Relaxed surfaces of NbTcO6 (P-421m)

Miller indices refer to the conventional cell with roughly a = 4.7 Å, c = 8.8 Å. A slab's termination, or an adsorbate's site, needn't be the most stable one. Unless it was free, the lattice is the bulk crystal's, which may come from another functional.

A (001) slab (4 Nb, 24 O and 4 Tc atoms), relaxed in r2SCAN+rVV10:
32
Lattice="4.6462 0 0 0 4.6462 0 0 0 30.7313" pbc="T T F"
O 3.706 1.383 7.38
O 0.94 3.263 7.38
Tc 0 2.323 8.389
O 1.274 1.049 8.857
O 3.372 3.597 8.857
Nb 2.323 0 10.093
O 3.727 1.404 10.211
O 0.919 3.242 10.211
O 1.405 0.919 11.654
O 3.242 3.728 11.654
Nb 0 2.323 11.772
O 3.598 1.275 13.007
O 1.049 3.372 13.007
Tc 2.323 0 13.471
O 1.381 0.942 14.477
O 3.265 3.704 14.477
O 3.704 1.381 16.254
O 0.942 3.265 16.254
Tc 0 2.323 17.26
O 1.275 1.049 17.724
O 3.372 3.598 17.724
Nb 2.323 0 18.959
O 3.728 1.405 19.077
O 0.919 3.242 19.077
O 1.404 0.919 20.52
O 3.242 3.727 20.52
Nb 0 2.323 20.638
O 3.597 1.274 21.874
O 1.049 3.372 21.874
Tc 2.323 0 22.342
O 1.383 0.94 23.351
O 3.263 3.706 23.351

A (001) slab (6 Nb, 36 O and 6 Tc atoms), relaxed in r2SCAN+rVV10 with the first 20 atoms held:
48
Lattice="4.6462 0 0 0 4.6462 0 0 0 39.594" pbc="T T F"
O 1.381 0.942 14.479
O 3.265 3.704 14.479
O 3.704 1.381 16.253
O 0.942 3.265 16.253
Tc 0 2.323 17.259
O 1.275 1.048 17.722
O 3.371 3.598 17.722
Nb 2.323 0 18.957
O 3.728 1.405 19.075
O 0.919 3.242 19.075
O 1.405 0.919 20.519
O 3.242 3.728 20.519
Nb 0 2.323 20.637
O 3.598 1.275 21.872
O 1.048 3.371 21.872
Tc 2.323 0 22.335
O 1.381 0.942 23.341
O 3.265 3.704 23.341
O 3.704 1.381 25.115
O 0.942 3.265 25.115
O 3.706 1.383 7.381
O 0.94 3.263 7.381
Tc 0 2.323 8.39
O 1.274 1.049 8.858
O 3.372 3.597 8.858
Nb 2.323 0 10.094
O 3.727 1.404 10.212
O 0.919 3.242 10.212
O 1.404 0.919 11.655
O 3.242 3.728 11.655
Nb 0 2.323 11.772
O 3.598 1.275 13.009
O 1.048 3.371 13.009
Tc 2.323 0 13.472
Tc 0 2.323 26.122
O 1.275 1.048 26.585
O 3.371 3.598 26.585
Nb 2.323 0 27.822
O 3.728 1.404 27.939
O 0.919 3.242 27.939
O 1.404 0.919 29.382
O 3.242 3.727 29.382
Nb 0 2.323 29.5
O 3.597 1.274 30.736
O 1.049 3.372 30.736
Tc 2.323 0 31.204
O 1.383 0.94 32.213
O 3.263 3.706 32.213
